Relaxed structures from a DFT study of Os on Co's site at the basal ⟨a⟩ edge dislocation in Co (P63/mmc)

They can include metastable forms and reference structures, such as a clean host or a free molecule. Learned potentials proposed many of the starting structures, and made any amorphous part.

The defect in the dipole's cell (Co743Os, net moment 1232.7 μB), relaxed in RPBE with the first 510 atoms held:
744
Lattice="39.1538 0 0 0.0682 24.4975 2.1788 0 0 8.7151" pbc="T T T"
Co 9.427 5.296 0.511
Co 12.111 5.293 0.528
Co 4.012 5.225 0.642
Co 6.728 5.303 0.561
Co 14.832 5.261 0.603
Co 19.924 0.987 0.742
Co 38.115 0.956 0.746
Co 1.569 1.085 0.725
Co 17.309 1.12 0.718
Co 4.181 1.202 0.7
Co 14.694 1.227 0.691
Co 6.795 1.272 0.68
Co 9.428 1.291 0.673
Co 12.07 1.279 0.676
Co 22.678 4.904 0.705
Co 35.397 4.888 0.71
Co 20.113 5.01 0.694
Co 37.952 4.985 0.704
Co 1.378 5.101 0.686
Co 17.511 5.135 0.667
Co 5.88 9.446 0.857
Co 10.704 9.447 0.927
Co 8.297 9.457 0.914
Co 13.114 9.45 0.887
Co 8.098 3.301 1.234
Co 10.758 3.294 1.22
Co 2.815 3.167 1.345
Co 16.056 3.208 1.316
Co 5.452 3.277 1.287
Co 13.414 3.287 1.257
Co 0.197 3.033 1.391
Co 18.688 3.068 1.37
Co 26.546 6.84 1.409
Co 29.05 6.818 1.407
Co 31.555 6.834 1.409
Co 24.046 6.899 1.417
Co 34.058 6.886 1.416
Co 21.556 6.989 1.432
Co 36.555 6.968 1.428
Co 39.034 7.077 1.449
Co 26.615 10.937 1.364
Co 29.065 10.918 1.356
Co 31.516 10.929 1.363
Co 24.162 10.996 1.392
Co 33.972 10.98 1.388
Co 21.711 11.099 1.433
Co 36.426 11.074 1.426
Co 19.091 7.109 1.463
Co 2.326 7.209 1.496
Co 16.668 7.256 1.538
Co 19.27 11.233 1.478
Co 38.873 11.199 1.466
Co 2.159 11.333 1.507
Co 16.831 11.371 1.524
Co 38.774 15.333 1.453
Co 19.377 15.364 1.459
Co 2.073 15.455 1.482
Co 4.541 15.55 1.504
Co 16.923 15.485 1.489
Co 7.018 15.61 1.521
Co 9.498 15.634 1.53
Co 11.977 15.621 1.527
Co 14.454 15.571 1.511
Co 4.726 7.351 1.606
Co 4.603 11.448 1.552
Co 7.053 11.51 1.598
Co 9.497 11.519 1.625
Co 11.937 11.513 1.614
Co 14.385 11.471 1.573
Co 7.105 7.394 1.748
Co 14.284 7.38 1.679
Co 9.499 7.357 1.81
Co 11.901 7.366 1.789
Co 8.084 5.301 2.708
Co 10.768 5.293 2.689
Co 13.466 5.29 2.739
Co 2.685 5.163 2.847
Co 16.184 5.202 2.819
Co 5.364 5.279 2.782
Co 24.104 8.946 2.848
Co 26.58 8.887 2.831
Co 29.059 8.865 2.824
Co 31.539 8.88 2.83
Co 34.017 8.931 2.846
Co 36.408 13.135 2.837
Co 21.736 13.16 2.842
Co 0.264 1.021 2.915
Co 2.875 1.147 2.892
Co 18.617 1.054 2.909
Co 5.487 1.244 2.867
Co 16.001 1.18 2.883
Co 8.109 1.286 2.854
Co 10.75 1.288 2.852
Co 13.384 1.26 2.861
Co 36.673 4.933 2.886
Co 0.084 5.042 2.875
Co 21.398 4.954 2.88
Co 18.818 5.07 2.862
Co 21.639 9.041 2.872
Co 36.488 9.019 2.867
Co 38.945 9.135 2.894
Co 19.189 9.169 2.905
Co 2.234 9.27 2.934
Co 19.297 13.301 2.887
Co 38.848 13.268 2.879
Co 2.138 13.397 2.919
Co 16.854 13.429 2.932
Co 19.474 17.422 2.902
Co 38.682 17.392 2.898
Co 2 17.507 2.923
Co 17 17.535 2.927
Co 4.494 17.596 2.936
Co 14.507 17.618 2.94
Co 6.996 17.656 2.944
Co 9.501 17.681 2.947
Co 12.005 17.668 2.946
Co 1.774 21.559 2.94
Co 17.234 21.588 2.938
Co 4.356 21.657 2.92
Co 6.929 21.723 2.91
Co 12.077 21.736 2.91
Co 14.652 21.68 2.919
Co 9.502 21.751 2.907
Co 16.754 9.315 2.956
Co 4.665 9.403 2.997
Co 14.325 9.43 3.032
Co 4.591 13.5 2.958
Co 14.402 13.522 2.971
Co 7.047 13.562 2.987
Co 9.499 13.581 2.998
Co 11.949 13.57 2.994
Co 9.501 9.449 3.107
Co 7.091 9.462 3.068
Co 11.908 9.45 3.091
Co 6.774 3.299 3.437
Co 9.428 3.297 3.399
Co 12.088 3.293 3.412
Co 1.503 3.099 3.549
Co 17.375 3.14 3.523
Co 4.133 3.23 3.496
Co 14.736 3.26 3.465
Co 27.841 10.923 3.537
Co 30.29 10.92 3.536
Co 19.995 3.001 3.57
Co 38.051 2.971 3.586
Co 27.798 6.824 3.586
Co 30.302 6.821 3.586
Co 22.799 6.94 3.602
Co 25.295 6.865 3.591
Co 32.807 6.855 3.591
Co 35.308 6.923 3.6
Co 20.319 7.046 3.622
Co 37.798 7.02 3.615
Co 1.109 7.141 3.646
Co 32.744 10.949 3.552
Co 22.936 11.042 3.591
Co 25.389 10.961 3.555
Co 35.2 11.022 3.585
Co 37.65 11.134 3.625
Co 20.49 11.164 3.634
Co 20.598 15.294 3.617
Co 37.553 15.265 3.612
Co 0.845 15.397 3.647
Co 3.142 19.59 3.646
Co 15.861 19.616 3.647
Co 5.689 19.667 3.643
Co 8.231 19.712 3.642
Co 10.772 19.718 3.642
Co 13.314 19.685 3.644
Co 0.411 23.512 3.613
Co 18.601 23.545 3.607
Co 3.012 23.633 3.595
Co 5.606 23.722 3.579
Co 13.402 23.739 3.573
Co 15.998 23.662 3.589
Co 8.2 23.768 3.565
Co 10.802 23.773 3.561
Co 17.873 7.18 3.671
Co 3.531 7.281 3.721
Co 0.939 11.266 3.665
Co 18.051 11.304 3.68
Co 3.38 11.396 3.708
Co 15.61 11.429 3.727
Co 18.152 15.428 3.654
Co 3.305 15.506 3.672
Co 15.69 15.533 3.68
Co 5.779 15.585 3.692
Co 8.258 15.627 3.706
Co 10.738 15.632 3.709
Co 13.216 15.601 3.699
Co 0.583 19.487 3.654
Co 18.421 19.517 3.656
Co 15.473 7.331 3.782
Co 5.828 11.487 3.755
Co 8.277 11.519 3.794
Co 10.717 11.517 3.803
Co 13.16 11.499 3.775
Co 5.916 7.396 3.861
Co 13.095 7.382 3.925
Co 8.299 7.373 3.97
Co 10.701 7.354 3.988
Co 6.728 5.302 4.919
Co 9.427 5.296 4.868
Co 12.111 5.294 4.886
Co 14.694 1.227 5.049
Co 6.795 1.272 5.037
Co 9.428 1.291 5.031
Co 12.07 1.279 5.034
Co 1.378 5.101 5.043
Co 17.511 5.135 5.024
Co 4.011 5.226 4.999
Co 14.831 5.261 4.96
Co 25.342 8.911 5.017
Co 27.82 8.871 5.004
Co 30.299 8.868 5.004
Co 32.779 8.901 5.016
Co 22.87 8.989 5.038
Co 35.254 8.971 5.035
Co 22.956 13.097 4.997
Co 35.186 13.076 4.993
Co 20.517 13.23 5.044
Co 37.628 13.2 5.037
Co 19.924 0.987 5.099
Co 38.115 0.956 5.104
Co 1.569 1.085 5.083
Co 17.309 1.12 5.075
Co 4.181 1.202 5.058
Co 22.678 4.904 5.063
Co 35.397 4.888 5.068
Co 20.113 5.01 5.052
Co 37.952 4.985 5.061
Co 20.412 9.102 5.065
Co 37.719 9.074 5.058
Co 1.014 9.201 5.09
Co 17.97 9.241 5.106
Co 3.45 9.34 5.14
Co 0.915 13.334 5.078
Co 18.077 13.368 5.088
Co 3.363 13.453 5.117
Co 15.628 13.481 5.131
Co 0.76 17.452 5.092
Co 18.241 17.482 5.096
Co 3.245 17.555 5.109
Co 5.744 17.63 5.119
Co 13.257 17.647 5.123
Co 15.755 17.58 5.113
Co 8.248 17.673 5.125
Co 10.753 17.679 5.126
Co 0.477 21.499 5.134
Co 18.531 21.53 5.132
Co 3.067 21.612 5.108
Co 15.941 21.639 5.106
Co 5.642 21.695 5.093
Co 8.215 21.742 5.087
Co 10.789 21.749 5.087
Co 13.364 21.713 5.092
Co 5.88 9.446 5.214
Co 15.539 9.382 5.171
Co 13.114 9.45 5.245
Co 5.819 13.536 5.153
Co 8.274 13.576 5.174
Co 10.724 13.579 5.176
Co 13.175 13.552 5.164
Co 10.704 9.447 5.285
Co 8.297 9.457 5.272
Co 5.452 3.278 5.645
Co 8.099 3.301 5.591
Co 10.759 3.294 5.577
Co 13.414 3.287 5.615
Co 0.197 3.033 5.748
Co 18.688 3.068 5.727
Co 2.815 3.167 5.703
Co 16.056 3.208 5.674
Co 26.615 10.937 5.722
Co 29.065 10.918 5.714
Co 31.516 10.929 5.72
Co 24.162 10.996 5.749
Co 33.972 10.98 5.746
Co 6.902 23.75 5.75
Co 9.5 23.775 5.739
Co 12.103 23.761 5.744
Co 26.546 6.84 5.767
Co 29.05 6.818 5.765
Co 31.555 6.834 5.767
Co 24.046 6.899 5.774
Co 34.058 6.886 5.774
Co 21.556 6.989 5.789
Co 36.555 6.968 5.786
Co 19.091 7.109 5.82
Co 39.034 7.077 5.806
Co 21.711 11.099 5.791
Co 36.426 11.074 5.784
Co 19.27 11.233 5.835
Co 38.873 11.199 5.823
Co 38.774 15.333 5.81
Co 19.377 15.364 5.816
Co 2.073 15.455 5.839
Co 16.923 15.485 5.847
Co 1.865 19.542 5.828
Co 4.416 19.633 5.823
Co 17.138 19.57 5.829
Co 6.96 19.694 5.821
Co 9.501 19.72 5.82
Co 12.043 19.706 5.822
Co 14.587 19.655 5.824
Co 1.712 23.575 5.783
Co 17.298 23.608 5.777
Co 4.309 23.683 5.766
Co 14.7 23.706 5.76
Co 2.326 7.209 5.854
Co 16.668 7.256 5.895
Co 2.159 11.333 5.865
Co 4.603 11.448 5.91
Co 16.831 11.371 5.882
Co 14.385 11.471 5.93
Co 4.541 15.55 5.861
Co 7.018 15.61 5.879
Co 9.498 15.634 5.888
Co 11.977 15.621 5.884
Co 14.454 15.571 5.869
Co 4.726 7.352 5.964
Co 14.284 7.38 6.036
Co 7.053 11.51 5.956
Co 9.497 11.519 5.982
Co 11.937 11.513 5.972
Co 7.105 7.393 6.106
Co 11.901 7.366 6.147
Co 9.498 7.357 6.167
Co 10.768 5.293 7.047
Co 5.364 5.28 7.14
Co 8.084 5.301 7.065
Co 13.467 5.29 7.097
Co 2.875 1.147 7.249
Co 5.487 1.244 7.225
Co 16.001 1.18 7.24
Co 8.109 1.286 7.211
Co 10.75 1.288 7.21
Co 13.385 1.26 7.218
Co 36.673 4.933 7.244
Co 0.084 5.042 7.233
Co 21.398 4.954 7.237
Co 18.818 5.07 7.22
Co 2.685 5.163 7.205
Co 16.184 5.202 7.176
Co 24.104 8.946 7.205
Co 26.58 8.887 7.188
Co 29.059 8.865 7.181
Co 31.539 8.88 7.188
Co 34.017 8.931 7.204
Co 21.639 9.041 7.229
Co 36.488 9.019 7.225
Co 36.408 13.135 7.194
Co 21.736 13.16 7.199
Co 19.297 13.3 7.245
Co 38.848 13.268 7.237
Co 0.264 1.021 7.273
Co 18.617 1.054 7.266
Co 38.945 9.135 7.252
Co 19.189 9.169 7.262
Co 2.234 9.27 7.291
Co 16.754 9.314 7.314
Co 2.138 13.397 7.276
Co 16.854 13.429 7.289
Co 4.591 13.5 7.315
Co 14.402 13.522 7.328
Co 7.047 13.562 7.345
Co 19.474 17.422 7.259
Co 38.682 17.392 7.256
Co 2 17.507 7.28
Co 17.001 17.535 7.285
Co 4.494 17.596 7.293
Co 14.507 17.618 7.297
Co 6.996 17.656 7.302
Co 9.501 17.681 7.305
Co 12.005 17.668 7.304
Co 1.774 21.558 7.298
Co 17.234 21.588 7.296
Co 4.356 21.658 7.278
Co 6.929 21.723 7.268
Co 12.077 21.736 7.267
Co 14.652 21.68 7.276
Co 9.502 21.751 7.265
Co 4.665 9.403 7.354
Co 14.325 9.43 7.389
Co 7.091 9.461 7.426
Co 11.908 9.45 7.449
Co 9.499 13.581 7.356
Co 11.949 13.57 7.351
Co 9.501 9.449 7.464
Co 6.773 3.299 7.794
Co 9.428 3.296 7.756
Co 12.088 3.293 7.769
Co 14.736 3.26 7.823
Co 19.995 3.001 7.927
Co 38.051 2.971 7.944
Co 1.503 3.099 7.906
Co 17.375 3.14 7.881
Co 4.133 3.23 7.853
Co 27.798 6.824 7.944
Co 30.302 6.821 7.944
Co 25.295 6.865 7.948
Co 32.807 6.855 7.948
Co 27.841 10.923 7.894
Co 30.29 10.92 7.894
Co 32.744 10.949 7.909
Co 22.936 11.042 7.948
Co 25.389 10.961 7.912
Co 35.2 11.022 7.943
Co 5.605 23.722 7.937
Co 13.402 23.739 7.93
Co 15.998 23.662 7.947
Co 8.2 23.768 7.922
Co 10.802 23.773 7.919
Co 22.799 6.94 7.959
Co 35.308 6.923 7.958
Co 20.319 7.046 7.98
Co 37.798 7.02 7.973
Co 1.109 7.141 8.003
Co 17.873 7.18 8.028
Co 37.65 11.134 7.982
Co 20.49 11.164 7.992
Co 0.939 11.266 8.022
Co 18.051 11.304 8.037
Co 20.598 15.294 7.975
Co 37.553 15.265 7.969
Co 0.845 15.397 8.005
Co 18.152 15.428 8.011
Co 3.305 15.506 8.03
Co 15.69 15.532 8.037
Co 5.779 15.585 8.049
Co 0.583 19.487 8.012
Co 18.421 19.517 8.013
Co 3.142 19.59 8.003
Co 15.861 19.616 8.005
Co 5.689 19.667 8
Co 8.231 19.712 7.999
Co 10.772 19.718 8
Co 13.314 19.685 8.001
Co 0.411 23.512 7.971
Co 18.601 23.545 7.965
Co 3.012 23.633 7.953
Co 3.531 7.281 8.078
Co 15.473 7.33 8.139
Co 3.38 11.396 8.066
Co 15.61 11.429 8.085
Co 5.828 11.487 8.112
Co 13.16 11.5 8.132
Co 8.258 15.627 8.063
Co 10.738 15.632 8.067
Co 13.216 15.601 8.056
Co 5.916 7.397 8.218
Co 8.276 11.519 8.152
Co 10.717 11.517 8.16
Co 8.298 7.372 8.327
Co 10.701 7.354 8.346
Co 13.095 7.382 8.282
Co 35.186 13.076 9.35
Co 25.342 8.911 9.374
Co 27.82 8.871 9.362
Co 30.299 8.868 9.361
Co 32.779 8.901 9.373
Co 22.87 8.989 9.395
Co 35.254 8.971 9.392
Co 20.412 9.102 9.423
Co 37.719 9.074 9.416
Co 1.014 9.201 9.448
Co 22.956 13.097 9.354
Co 20.517 13.23 9.401
Co 37.628 13.2 9.395
Co 0.915 13.334 9.435
Co 18.077 13.368 9.446
Co 0.76 17.452 9.449
Co 5.642 21.695 9.45
Co 8.215 21.742 9.444
Co 10.789 21.749 9.444
Co 13.364 21.713 9.449
Co 17.97 9.241 9.464
Co 3.45 9.34 9.498
Co 15.539 9.382 9.529
Co 3.363 13.453 9.475
Co 5.819 13.536 9.511
Co 15.628 13.481 9.489
Co 8.274 13.576 9.531
Co 10.724 13.579 9.534
Co 13.175 13.551 9.521
Co 18.241 17.482 9.453
Co 3.245 17.555 9.466
Co 5.744 17.63 9.477
Co 13.257 17.647 9.48
Co 15.755 17.58 9.471
Co 8.248 17.673 9.482
Co 10.753 17.679 9.484
Co 0.477 21.499 9.492
Co 18.531 21.53 9.49
Co 3.066 21.612 9.465
Co 15.941 21.639 9.463
Co 1.712 23.575 10.14
Co 17.298 23.608 10.134
Co 4.309 23.683 10.124
Co 6.902 23.75 10.108
Co 14.7 23.706 10.117
Co 9.5 23.776 10.097
Co 12.103 23.761 10.102
Co 1.865 19.542 10.185
Co 4.416 19.632 10.18
Co 17.138 19.57 10.187
Co 6.96 19.694 10.178
Co 9.501 19.72 10.178
Co 12.043 19.706 10.179
Co 14.587 19.655 10.181
Co 25.226 4.83 0.71
Co 27.769 4.787 0.712
Co 30.311 4.784 0.713
Co 32.853 4.82 0.713
Co 27.724 0.741 0.799
Co 30.327 0.736 0.8
Co 25.125 0.778 0.777
Co 32.925 0.764 0.779
Co 35.518 0.842 0.763
Co 22.528 0.864 0.76
Co 24.245 15.09 1.343
Co 23.879 2.84 1.432
Co 26.454 2.776 1.444
Co 29.031 2.752 1.448
Co 31.608 2.769 1.446
Co 34.18 2.824 1.439
Co 21.294 2.94 1.409
Co 36.757 2.914 1.421
Co 21.816 15.221 1.413
Co 36.335 15.195 1.408
Co 29.078 17.135 2.54
Co 26.678 17.103 2.588
Co 31.478 17.095 2.586
Co 26.627 12.988 2.748
Co 29.07 12.976 2.729
Co 31.513 12.98 2.746
Co 24.301 17.138 2.719
Co 33.856 17.121 2.714
Co 24.178 13.046 2.793
Co 33.963 13.029 2.79
Co 21.909 17.281 2.843
Co 36.247 17.255 2.839
Co 23.826 0.814 2.947
Co 21.227 0.922 2.93
Co 36.815 0.896 2.934
Co 26.498 4.803 2.89
Co 29.04 4.78 2.892
Co 31.582 4.796 2.892
Co 34.125 4.85 2.89
Co 23.953 4.863 2.887
Co 26.422 0.75 2.966
Co 29.026 0.721 2.977
Co 31.629 0.741 2.968
Co 34.221 0.797 2.95
Co 22.457 21.326 3.019
Co 35.708 21.301 3.019
Co 38.329 21.435 2.973
Co 19.833 21.465 2.971
Co 25.092 21.222 3.077
Co 27.729 21.201 3.146
Co 30.438 21.197 3.147
Co 33.074 21.208 3.078
Co 27.871 15.043 3.432
Co 30.278 15.039 3.431
Co 25.456 15.049 3.486
Co 32.693 15.036 3.483
Co 25.167 2.803 3.618
Co 27.744 2.757 3.623
Co 30.318 2.753 3.625
Co 32.893 2.791 3.623
Co 22.589 2.885 3.601
Co 35.466 2.865 3.61
Co 23.03 15.15 3.56
Co 35.12 15.128 3.556
Co 21.211 23.412 3.63
Co 36.958 23.384 3.636
Co 34.502 19.245 3.728
Co 23.655 19.266 3.727
Co 21.008 19.396 3.677
Co 37.15 19.368 3.676
Co 26.438 23.231 3.682
Co 29.087 23.208 3.677
Co 31.737 23.222 3.683
Co 23.824 23.296 3.657
Co 34.349 23.277 3.66
Co 26.375 19.197 3.804
Co 29.08 19.202 3.833
Co 31.783 19.188 3.804
Co 27.877 17.132 4.727
Co 30.279 17.128 4.726
Co 25.49 17.106 4.823
Co 32.666 17.094 4.819
Co 25.403 13.009 4.949
Co 27.849 12.979 4.912
Co 30.291 12.975 4.912
Co 32.737 12.996 4.946
Co 23.11 17.206 4.969
Co 35.047 17.183 4.964
Co 27.721 0.734 5.148
Co 30.33 0.73 5.149
Co 25.123 0.774 5.134
Co 32.926 0.762 5.136
Co 35.517 0.842 5.121
Co 22.528 0.864 5.118
Co 25.226 4.829 5.067
Co 27.77 4.787 5.069
Co 30.311 4.783 5.07
Co 32.853 4.819 5.07
Co 37.458 17.326 5.054
Co 20.698 17.354 5.058
Co 34.392 21.243 5.227
Co 23.773 21.263 5.226
Co 21.141 21.395 5.172
Co 37.022 21.368 5.174
Co 26.408 21.202 5.283
Co 29.083 21.201 5.304
Co 31.758 21.192 5.283
Co 26.667 15.042 5.632
Co 29.074 15.042 5.6
Co 31.482 15.034 5.63
Co 24.245 15.089 5.701
Co 33.904 15.071 5.697
Co 29.031 2.749 5.803
Co 23.88 2.839 5.789
Co 26.456 2.775 5.799
Co 31.606 2.768 5.802
Co 34.178 2.823 5.796
Co 21.294 2.939 5.766
Co 36.757 2.914 5.778
Co 21.816 15.221 5.771
Co 36.335 15.195 5.766
Co 38.449 19.429 5.841
Co 19.709 19.459 5.842
Co 33.042 23.24 5.85
Co 22.519 23.348 5.822
Co 25.132 23.254 5.847
Co 35.652 23.325 5.827
Co 38.262 23.447 5.803
Co 19.905 23.478 5.797
Co 25.016 19.216 5.945
Co 33.141 19.201 5.946
Co 22.321 19.331 5.876
Co 35.837 19.306 5.876
Co 27.763 23.212 5.856
Co 30.412 23.207 5.856
Co 27.736 19.197 6.002
Co 30.423 19.192 6.002
Co 26.681 17.12 6.941
Co 29.078 17.125 6.89
Co 31.475 17.112 6.939
Co 26.628 12.988 7.106
Co 29.07 12.977 7.086
Co 31.513 12.98 7.104
Co 33.963 13.03 7.148
Co 24.302 17.136 7.077
Co 33.855 17.118 7.072
Co 26.498 4.803 7.247
Co 29.04 4.779 7.249
Co 31.582 4.797 7.249
Co 34.125 4.85 7.248
Co 23.953 4.863 7.244
Co 24.179 13.046 7.151
Co 21.91 17.281 7.201
Co 36.247 17.255 7.197
Co 29.026 0.728 7.331
Co 23.826 0.816 7.306
Co 26.417 0.76 7.317
Co 31.634 0.751 7.319
Co 34.222 0.798 7.308
Co 21.227 0.922 7.288
Co 36.815 0.896 7.291
Co 38.329 21.435 7.33
Co 19.833 21.465 7.329
Co 25.093 21.223 7.433
Co 27.737 21.199 7.447
Co 30.429 21.195 7.447
Co 33.073 21.208 7.434
Co 22.457 21.325 7.378
Co 35.707 21.301 7.379
Co 27.871 15.043 7.789
Co 30.278 15.039 7.788
Co 32.69 15.041 7.839
Co 25.458 15.054 7.842
Co 23.03 15.149 7.918
Co 35.12 15.127 7.914
Co 25.166 2.806 7.976
Co 27.742 2.758 7.983
Co 30.32 2.754 7.984
Co 32.894 2.794 7.981
Co 22.588 2.885 7.958
Co 35.467 2.865 7.967
Co 21.008 19.396 8.034
Co 37.15 19.368 8.033
Co 26.446 23.227 8.033
Co 29.088 23.216 8.032
Co 31.728 23.217 8.034
Co 23.826 23.295 8.015
Co 34.347 23.276 8.018
Co 21.212 23.411 7.987
Co 36.957 23.384 7.993
Co 34.498 19.244 8.086
Co 23.659 19.265 8.085
Co 26.379 19.206 8.157
Co 29.078 19.18 8.18
Co 31.779 19.197 8.158
Co 27.878 17.127 9.085
Co 30.278 17.123 9.084
Co 25.491 17.112 9.18
Co 32.665 17.1 9.176
Co 25.403 13.01 9.305
Co 27.85 12.978 9.27
Co 30.29 12.974 9.269
Co 32.738 12.997 9.303
Co 23.111 17.206 9.326
Co 35.046 17.183 9.322
Co 37.458 17.325 9.411
Co 20.698 17.354 9.415
Co 21.141 21.395 9.53
Co 37.022 21.368 9.531
Co 26.409 21.206 9.635
Co 31.758 21.197 9.635
Co 34.389 21.244 9.585
Co 23.777 21.263 9.584
Os 29.083 21.214 9.665
Co 26.667 15.039 9.989
Co 29.075 15.043 9.961
Co 31.482 15.032 9.987
Co 33.904 15.072 10.055
Co 22.322 19.331 10.233
Co 35.836 19.306 10.233
Co 38.448 19.429 10.199
Co 19.709 19.458 10.2
Co 27.736 23.247 10.23
Co 30.438 23.242 10.231
Co 33.042 23.243 10.208
Co 22.519 23.348 10.179
Co 25.132 23.257 10.205
Co 35.652 23.325 10.184
Co 38.261 23.447 10.16
Co 19.906 23.478 10.154
Co 25.018 19.218 10.306
Co 33.139 19.203 10.307
Co 27.71 19.173 10.377
Co 30.449 19.168 10.377
